Relaxed structures: amorphous Ge27Sb10Te41Se22

A learned potential made each cell by melting and quenching, and DFT then relaxed it at 0 K.

A cell of the glass, with its volume free (27 Ge, 10 Sb, 22 Se and 41 Te atoms), relaxed in r2SCAN+rVV10:
100
Lattice="14.7752 0 0 0 14.7752 0 0 0 14.7752" pbc="T T T"
Te 5.948 10.611 0.426
Sb 5.271 6.482 0.601
Te 2.12 12.752 0.612
Ge 10.613 12.804 0.632
Se 3.429 1.342 0.678
Ge 11.984 4.262 0.796
Se 9.714 10.599 0.809
Te 9.582 5.14 1.09
Te 14.083 9.415 1.128
Se 6.282 4.118 1.235
Te 8.868 14.764 1.221
Ge 1.179 2.319 1.479
Ge 3.426 10.499 1.539
Ge 6.396 13.563 1.61
Se 7.972 7.993 2.133
Te 12.57 13.266 2.311
Te 5.253 0.864 2.889
Ge 6.399 9.646 3.091
Ge 13.174 10.814 3.192
Te 13.049 4.134 3.295
Te 11.09 7.592 3.29
Te 0.891 0.584 3.59
Te 13.813 6.804 3.638
Se 2.706 3.917 3.728
Se 4.779 7.014 3.788
Te 8.332 11.489 3.778
Sb 7.328 6.189 3.926
Ge 9.503 14.284 3.867
Se 10.822 1.752 3.953
Ge 10.335 4.367 4.139
Te 1.932 8.944 4.111
Te 0.589 11.411 4.608
Te 7.172 0.496 4.998
Sb 11.249 9.944 4.995
Ge 3.974 5.277 5.177
Te 4.414 11.809 5.173
Ge 1.738 2.371 5.289
Se 5.954 4.053 5.744
Te 7.813 8.087 6.007
Sb 6.931 12.551 6.04
Te 12.519 12.745 6.157
Ge 11.117 1.807 6.331
Ge 3.181 8.514 6.42
Te 14.602 3.547 6.668
Se 2.467 6.205 6.735
Te 13.557 0.861 6.926
Te 3.711 1.895 6.987
Te 10.812 4.266 6.996
Te 13.009 8.741 6.997
Ge 5.576 8.328 7.359
Ge 14.544 11.221 7.443
Se 1.648 13.338 7.484
Te 9.524 0.192 7.633
Sb 7.301 5.096 7.847
Ge 3.58 11.801 7.847
Se 2.198 9.676 8.212
Se 9.823 11.07 8.288
Se 6.087 10.311 8.674
Ge 2.821 0.24 8.773
Ge 11.803 9.96 9.052
Sb 11.963 13.982 9.051
Se 6.957 2.933 9.211
Te 5.283 6.5 9.197
Te 1.147 4.973 9.648
Ge 8.235 9.843 9.619
Te 5.153 14.161 9.693
Sb 9.49 2.4 9.86
Se 12.549 6.476 10.045
Se 8.8 7.575 10.027
Te 13.494 11.517 10.244
Te 0.872 0.356 10.486
Te 13.702 3.146 10.576
Ge 11.041 8.194 10.583
Se 0.231 8.639 11.243
Te 11.954 0.839 11.399
Te 3.033 11.657 11.416
Te 8.597 0.438 11.695
Ge 6.02 0.832 11.806
Te 1.729 6.537 11.805
Ge 12.257 4.971 11.885
Te 7.787 11.016 11.921
Te 9.665 4.63 11.984
Te 5.188 3.28 12.13
Sb 1.065 2.438 12.42
Ge 1.327 10.195 12.678
Sb 5.177 9.125 12.806
Se 11.312 8.625 12.905
Ge 2.95 13.913 12.997
Se 6.378 6.844 13.051
Se 11.234 12.663 13.084
Ge 10.04 10.587 13.217
Te 5.656 13.768 13.664
Te 13.596 5.659 14.031
Ge 9.126 2.984 14.224
Te 14.681 0.782 14.326
Sb 14.503 11.688 14.27
Te 2.691 8.658 14.409
Se 11.5 2.182 14.566
Ge 4.473 3.31 14.649
Se 3.029 5.174 14.768

A cell of the glass, with its volume free (27 Ge, 10 Sb, 22 Se and 41 Te atoms), relaxed in r2SCAN+rVV10:
100
Lattice="14.756 0 0 0 14.756 0 0 0 14.756" pbc="T T T"
Ge 10.24 0.783 0.066
Sb 9.122 4.547 0.095
Ge 5.59 12.22 0.24
Se 1.131 8.224 0.485
Te 9.277 8.952 0.917
Ge 2.247 3.076 1.089
Se 0.573 4.814 1.12
Te 1.102 0.754 1.295
Sb 5.259 5.009 1.306
Te 7.332 2.772 1.414
Te 7.794 12.952 1.431
Te 4.406 10.322 1.613
Sb 1.44 10.552 1.599
Te 11.374 5.57 1.819
Te 13.193 13.185 2.161
Ge 1.403 6.706 2.391
Te 13.211 9.369 2.397
Se 9.966 0.789 2.453
Te 3.887 7.245 2.847
Te 13.376 2.652 3.018
Te 7.367 5.611 3.05
Ge 10.768 8.069 2.956
Te 3.756 3.259 3.159
Se 4.262 13.944 3.2
Ge 12.078 0.441 3.461
Te 7.005 8.412 3.705
Ge 6.716 14.419 3.667
Ge 11.402 4.088 4.016
Se 0.091 6.799 4.344
Ge 12.855 10.533 4.622
Ge 4.461 11.67 4.616
Se 14.45 12.362 4.611
Se 9.456 2.973 4.773
Se 10.53 11.084 4.761
Se 6.891 12.308 5.177
Sb 3.388 0.755 5.279
Ge 9.358 7.095 5.339
Sb 3.002 8.068 5.672
Ge 1.007 4.882 5.948
Te 11.277 14.729 5.913
Se 5.832 1.562 5.978
Te 11.815 5.698 6.009
Te 0.057 1.362 6.066
Te 5.681 8.842 6.145
Te 7.417 5.28 6.463
Se 3.284 5.666 6.532
Se 13.104 9.418 6.697
Ge 10.823 10.122 6.926
Te 3.304 13.066 6.904
Sb 13.68 13.634 6.905
Ge 9.803 3.963 7.036
Se 9.265 8.446 7.417
Sb 6.062 13.445 7.547
Te 1.878 2.256 7.945
Te 14.438 6.025 8.246
Sb 5.375 2.448 8.441
Te 2.777 9.212 8.376
Te 10.587 12.052 8.664
Se 6.894 5.839 8.91
Te 6.374 11.08 9.042
Te 8.116 1.845 9.067
Te 12.086 2.908 9.089
Ge 1.671 7.197 9.507
Se 4.435 0.329 9.672
Ge 0.244 3.807 9.807
Ge 14.125 14.398 9.844
Se 12.143 8.538 10.017
Ge 8.227 4.242 10.107
Te 2.907 5.032 10.428
Te 10.683 5.127 10.459
Ge 11.885 10.883 10.627
Te 14.275 11.859 10.665
Te 5.125 8.001 10.833
Te 11.924 0.762 10.869
Se 3.155 11.758 11.117
Ge 5.529 12.312 11.166
Ge 6.061 0.01 11.586
Te 9.133 7.631 11.594
Te 1.155 8.592 11.706
Te 1.142 0.51 11.811
Ge 13.447 7.811 11.907
Te 8.94 13.337 11.956
Te 6.835 4.087 12.324
Te 13.737 5.202 12.271
Ge 6.769 6.741 12.357
Te 10.543 11.17 12.889
Ge 2.358 13.091 12.905
Sb 1.845 5.666 13.039
Te 6.484 10.698 13.038
Ge 4.314 8.995 13.347
Se 3.146 3.332 13.645
Se 10.75 2.855 13.717
Se 12.405 8.828 13.757
Sb 14.196 1.555 13.928
Te 4.429 14.44 13.948
Ge 10.455 7.24 13.985
Se 0.761 11.691 14.072
Ge 7.983 14.739 14.08
Te 12.417 14.078 14.228
Se 6.026 7.457 14.502

A cell of the glass, with its volume free (27 Ge, 10 Sb, 22 Se and 41 Te atoms), relaxed in r2SCAN+rVV10:
100
Lattice="14.8198 0 0 0 14.8198 0 0 0 14.8198" pbc="T T T"
Te 14.773 4.74 0.102
Ge 4.225 14.125 0.415
Te 2.389 9.922 0.598
Se 11.086 5.454 0.751
Te 7.163 14.418 0.984
Te 6.698 10.273 1.149
Sb 0.487 1.199 1.247
Te 12.285 0.418 1.292
Te 3.575 1.791 1.287
Te 7.079 5.847 1.333
Ge 4.535 8.286 1.272
Sb 7.361 2.454 1.537
Te 13.462 11.262 1.465
Te 2.835 5.777 1.726
Se 10.337 9.228 1.672
Ge 11.512 7.195 2.302
Ge 1.83 12.015 2.269
Se 13.836 7.432 2.682
Se 4.157 12.878 2.67
Sb 7.712 8.279 2.854
Te 9.551 12.775 2.947
Ge 5.07 5.731 2.994
Sb 12.554 13.251 3.255
Ge 14.046 9.684 3.441
Te 9.298 2.34 3.678
Te 0.633 14.56 3.747
Te 14.145 3.595 3.771
Se 5.111 8.07 3.804
Te 1.793 9.749 3.867
Se 10.256 6.393 4.105
Sb 3.498 0.209 4.275
Sb 2.378 4.086 4.284
Se 5.166 3.959 4.559
Ge 9.272 14.793 4.696
Te 9.069 10.896 4.976
Sb 11.879 4.583 5.319
Se 7.038 14.505 5.521
Te 12.743 10.389 5.585
Ge 14.661 1.666 5.738
Ge 0.296 11.911 6.043
Te 2.275 6.163 6.137
Te 4.78 11.141 6.086
Se 2.257 2.036 6.229
Ge 7.138 12.222 6.206
Se 13.307 6.467 6.318
Te 11.243 0.188 6.37
Se 8.416 4.629 6.496
Te 3.467 13.48 6.708
Se 5.738 7.311 6.984
Ge 4.566 5.08 7.066
Se 9.353 8.544 7.22
Te 0.272 9.759 7.571
Ge 7.849 6.632 7.666
Se 14.32 13.617 7.909
Ge 11.845 12.827 8.09
Te 11.941 3.48 8.429
Ge 9.322 3.842 8.592
Sb 12.146 6.385 8.641
Te 8.326 12.454 8.589
Se 4.462 2.046 8.888
Te 0.357 2.966 9.128
Ge 8.726 9.859 9.143
Te 2.286 10.766 9.287
Te 8.422 1.567 9.53
Se 3.323 5.58 9.747
Te 14.558 7.05 9.922
Ge 0.676 12.729 9.85
Te 6.356 9.27 9.999
Se 11.269 14.369 10.004
Ge 2.778 3.281 10.055
Te 8.511 5.815 10.091
Se 10.703 9.909 10.467
Ge 6.244 12.042 10.495
Ge 6.123 2.155 10.584
Se 2.225 14.395 10.555
Ge 5.557 5.958 10.831
Ge 14.574 4.708 11.06
Te 3.023 8.666 11.553
Se 14.054 11.991 11.572
Te 11.974 4.577 11.76
Ge 12.63 13.876 11.841
Te 5.661 0.129 12.144
Se 5.983 3.928 12.13
Ge 1.27 0.536 12.511
Te 13.645 1.372 12.506
Ge 10.095 11.079 12.519
Se 7.804 11.906 12.529
Te 2.869 2.695 12.717
Ge 1.555 5.139 12.84
Te 3.64 10.943 13.03
Sb 6.658 9.175 13.116
Sb 8.329 0.185 13.227
Te 4.653 7.004 13.254
Te 8.758 7.25 13.356
Te 12.913 8.474 13.465
Ge 12.704 5.889 13.882
Te 11.301 13.017 13.928
Ge 10.445 9.077 14.029
Te 9.055 2.789 14.147
Te 1.233 13.686 14.574

A cell of the glass, with its volume free (27 Ge, 10 Sb, 22 Se and 41 Te atoms), relaxed in r2SCAN+rVV10:
100
Lattice="14.7306 0 0 0 14.7306 0 0 0 14.7306" pbc="T T T"
Se 10.56 14.282 0.247
Sb 12.027 3.597 0.41
Ge 0.231 1.616 0.461
Ge 7.704 11.422 0.48
Te 7.728 1.094 0.678
Te 7.89 5.382 0.709
Sb 1.764 13.002 0.711
Ge 6.361 3.28 0.931
Sb 12.394 7.51 0.982
Se 6.979 9.118 1.22
Te 3.105 8.749 1.486
Te 4.954 12.682 1.586
Te 2.284 0.824 1.858
Se 13.275 1.84 2.059
Te 2.326 4.582 2.178
Se 12.754 12.165 2.246
Se 12.795 5.391 2.254
Ge 10.778 13.534 2.481
Ge 4.144 6.547 2.865
Ge 3.97 10.706 2.969
Te 14.56 8.885 3.115
Ge 7.675 5.028 3.272
Te 8.809 11.864 3.347
Se 6.085 3.278 3.359
Te 10.488 8.685 3.561
Te 10.95 1.029 3.932
Te 7.224 14.117 3.938
Te 0.497 4.499 4.344
Se 9.796 4.733 4.324
Te 1.868 11.611 4.323
Se 6.944 6.936 4.49
Ge 0.77 7.075 4.813
Te 5.782 10.181 4.826
Ge 12.673 9.434 5.037
Ge 9.268 6.939 5.086
Te 3.252 7.467 5.231
Te 3.353 13.731 5.35
Ge 9.14 0.27 5.59
Ge 12.708 12.255 5.566
Te 14.28 14.514 5.78
Sb 2.071 2.606 6.205
Sb 5.815 12.632 6.185
Te 13.771 7.382 6.812
Te 4.202 4.296 6.875
Te 10.342 13.062 6.941
Se 7.662 4.032 7.336
Ge 12.126 0.707 7.375
Se 11.587 4 7.363
Se 9.704 7.381 7.371
Ge 8.297 1.751 7.469
Te 2.706 10.299 7.529
Se 6.159 0.767 7.731
Te 0.212 3.697 7.986
Ge 0.327 9.389 8.042
Ge 9.677 5.08 8.103
Te 13.233 11.302 8.128
Ge 0.499 13.341 8.102
Ge 2.603 6.021 8.413
Te 2.855 0.775 8.662
Te 7.491 10.097 8.656
Ge 4.906 2.569 9.048
Se 4.728 7.392 9.121
Te 5.397 11.808 9.276
Se 9.704 1.327 9.402
Te 13.54 0.068 9.705
Sb 8.669 13.676 9.797
Ge 11.937 3.738 9.996
Sb 0.95 2.123 10.24
Sb 3.389 9.775 10.203
Se 0.628 8.714 10.334
Se 9.842 5.041 10.425
Se 13.557 5.643 10.502
Te 2.494 4.82 10.874
Se 11.858 8.945 10.865
Te 2.047 12.442 10.983
Sb 5.145 5.855 11.215
Ge 8.045 9.687 11.171
Te 11.042 12.755 11.167
Ge 5.622 1.244 11.309
Ge 14.425 10.901 11.255
Se 7.148 3.105 11.916
Ge 10.254 10.389 11.908
Ge 12.584 7.012 12.111
Se 7.464 14.195 12.126
Te 7.935 7.294 12.167
Te 11.043 1.773 12.495
Se 6.465 10.773 12.611
Ge 8.539 1.521 12.95
Te 3.996 7.51 13.286
Te 3.918 1.17 13.415
Te 3.646 12.549 13.366
Te 14.454 3.676 13.61
Te 14.632 14.296 13.564
Se 11.066 6.142 13.697
Te 14.702 7.429 13.775
Ge 6.301 8.613 13.756
Te 0.135 10.225 13.871
Te 4.228 3.834 14.22
Sb 12.252 12.345 14.35
Te 10.232 10.097 14.484

A cell of the glass, with its volume free (27 Ge, 10 Sb, 22 Se and 41 Te atoms), relaxed in r2SCAN+rVV10:
100
Lattice="14.7876 0 0 0 14.7876 0 0 0 14.7876" pbc="T T T"
Se 12.737 1.515 0.225
Ge 7.656 6.297 0.477
Ge 10.077 12.449 0.802
Te 1.962 2.383 0.851
Te 11.722 7.095 0.87
Ge 8.719 9.697 0.896
Te 5.606 0.355 1.34
Sb 0.552 5.559 1.288
Te 4.776 11.42 1.321
Sb 2.366 9.953 1.355
Te 8.608 3.155 1.781
Ge 14.363 2.085 1.863
Se 8.108 11.766 1.968
Se 12.146 12.073 1.972
Se 14.441 7.94 2.192
Te 13.113 4.22 2.623
Te 3.524 7.776 2.684
Te 10.036 8.35 2.676
Ge 3.769 13.56 2.69
Ge 6.344 2.329 2.819
Ge 7.199 6.145 2.986
Te 0.02 14.474 3.02
Te 5.038 4.583 3.17
Te 10.537 0.781 3.571
Te 1.112 11.243 3.64
Ge 12.321 13.731 3.664
Te 9.14 4.7 3.964
Ge 7.37 13.955 4.14
Te 7.141 8.487 4.241
Se 3.082 1.694 4.444
Te 1.75 5.462 4.548
Ge 14.656 7.342 4.5
Se 5.073 13.072 4.844
Sb 4.461 9.181 4.918
Se 6.861 1.539 5.02
Ge 1.174 0.613 5.266
Se 12.59 6.766 5.493
Te 0.925 9.427 5.712
Se 12.238 13.069 5.954
Ge 4.663 0.49 6.068
Se 14.227 2.058 6.104
Ge 10.344 14.66 6.074
Se 8.366 13.385 6.427
Ge 0.864 3.955 6.502
Se 1.789 13.612 6.636
Te 4.157 6.973 6.692
Se 8.169 6.843 7.524
Ge 13.189 8.07 7.545
Te 10.968 9.942 7.487
Se 10.533 3.788 7.643
Se 2.794 3.25 7.681
Te 6.862 10.369 7.824
Ge 10.022 1.457 8.041
Te 6.39 3.253 8.145
Ge 14.516 13.915 8.109
Se 14.726 5.328 8.248
Ge 5.95 7.927 8.292
Ge 8.487 4.622 8.594
Ge 9.705 8.175 8.921
Ge 7.669 0.89 9.016
Te 3.239 10.537 9
Te 14.557 11.299 9.086
Sb 2.39 5.421 9.307
Te 5.274 14.019 9.274
Te 11.674 6.567 9.395
Ge 0.376 2.544 9.676
Te 11.689 0.353 9.824
Sb 11.935 11.065 10.047
Ge 3.645 1.416 10.125
Ge 7.475 10.843 10.324
Te 1.263 14.755 10.288
Te 8.977 12.989 10.476
Se 1.017 7.8 10.604
Te 5.432 7.113 10.735
Se 8.585 5.146 10.92
Se 8.832 8.973 10.972
Sb 3.746 12.525 11.058
Te 12.843 2.401 11.322
Sb 3.291 8.962 11.337
Te 1.913 3.774 11.548
Sb 6.317 3.894 11.455
Te 12.445 8.561 11.474
Te 8.334 1.799 11.623
Sb 0.647 11.946 12.304
Te 5.814 10.97 12.36
Te 4.037 0.683 12.713
Te 12.851 13.101 12.659
Sb 7.515 14.054 12.711
Ge 0.623 7.55 12.981
Ge 13.924 0.688 13.112
Te 13.814 5.575 13.62
Te 14.072 9.769 13.743
Ge 1.621 0.549 13.783
Te 9.874 5.731 14.039
Se 10.193 10.639 14.032
Te 2.854 7.025 14.074
Te 5.862 4.726 14.159
Te 9.778 14.703 14.342
Se 6.944 8.517 14.646
Se 1.48 13.109 14.611

A cell of the glass, with its volume free (27 Ge, 10 Sb, 22 Se and 41 Te atoms), relaxed in r2SCAN+rVV10:
100
Lattice="14.8317 0 0 0 14.8317 0 0 0 14.8317" pbc="T T T"
Se 4.658 4.739 0.208
Te 12.47 4.855 0.242
Te 2.487 14.582 0.608
Te 9.369 2.194 0.698
Te 11.882 9.004 0.689
Ge 9.623 10.395 0.941
Ge 3.982 10.901 1.331
Te 4.456 8.287 1.712
Te 1.629 2.498 1.927
Te 5.941 12.411 2.109
Ge 5.646 3.875 2.242
Te 1.051 5.383 2.199
Te 5.668 1.296 2.302
Te 7.681 5.493 2.285
Ge 13.796 0.217 2.357
Ge 10.488 3.972 2.384
Sb 1.646 8.564 2.436
Se 1.99 11.206 2.549
Te 12.991 2.628 3.27
Se 9.392 10.735 3.252
Te 11.382 13.883 3.256
Ge 10.995 8.996 3.974
Te 13.549 10.107 3.994
Te 5.585 8.694 4.32
Te 9.174 2.327 4.407
Te 4.394 4.632 4.359
Te 12.842 6.282 4.35
Ge 6.942 0.5 4.565
Ge 0.497 5.597 4.73
Ge 6.586 6.195 4.683
Ge 13.006 12.473 4.782
Ge 11.621 1.171 5.116
Te 4.033 14.058 5.128
Se 3.785 11.491 5.218
Te 0.328 13.756 5.314
Se 1.006 3.606 5.934
Te 9.246 6.483 6.033
Te 1.446 7.757 5.976
Se 5.838 2.073 6.205
Ge 8.109 11.176 6.337
Te 10.486 9.783 6.634
Sb 8.922 3.796 6.846
Sb 12.026 6.403 7.015
Te 3.757 6.548 7.165
Se 6.476 9.372 7.158
Te 11.864 12.32 7.247
Ge 4.843 11.133 7.325
Te 9.083 14.532 7.302
Te 11.721 3.569 7.418
Te 3.007 14.493 7.664
Ge 6.66 0.579 7.84
Te 13.972 14.74 7.751
Sb 1.371 4.963 8.131
Ge 5.313 13.376 8.378
Sb 14.381 11.825 8.541
Se 3.012 10.428 8.749
Te 8.399 12.257 8.826
Se 13.689 9.047 8.871
Te 6.455 5.676 9.275
Ge 3.635 8.225 9.294
Te 2.817 3.013 9.461
Se 10.148 7.414 9.64
Sb 9.99 1.734 9.776
Se 6.59 1.924 9.822
Ge 12.378 4.897 10.4
Te 12.544 0.692 10.473
Ge 5.763 7.843 10.485
Ge 12.089 8.553 10.475
Te 1.838 7.148 10.772
Te 7.144 10.042 10.863
Te 4.993 13.165 10.945
Ge 3.169 4.893 11.306
Ge 6.798 0.157 11.435
Sb 13.714 12.208 11.378
Te 14.06 2.936 11.515
Te 9.964 4.104 11.501
Ge 9.19 8.576 11.515
Se 0.5 10.158 11.629
Te 9.37 14.599 11.729
Se 10.969 10.18 11.817
Se 0.761 14 11.774
Ge 5.676 4.795 11.9
Se 13.017 6.949 12.099
Se 5.507 7.154 12.725
Sb 3.47 1.08 13.131
Te 1.255 4.734 13.203
Te 8.822 6.832 13.47
Sb 11.373 2.624 13.572
Te 6.187 1.085 13.76
Se 3.412 11.196 13.847
Ge 11.391 6.962 13.945
Ge 1.116 10.473 13.895
Ge 0.271 14.031 14.111
Sb 7.127 12.183 14.338
Ge 2.869 3.232 14.607
Se 7.642 9.632 14.664
Se 13.205 0.453 14.751
Se 0.848 8.304 14.784
Se 14.299 11.916 14.828
Se 9.63 12.621 14.83
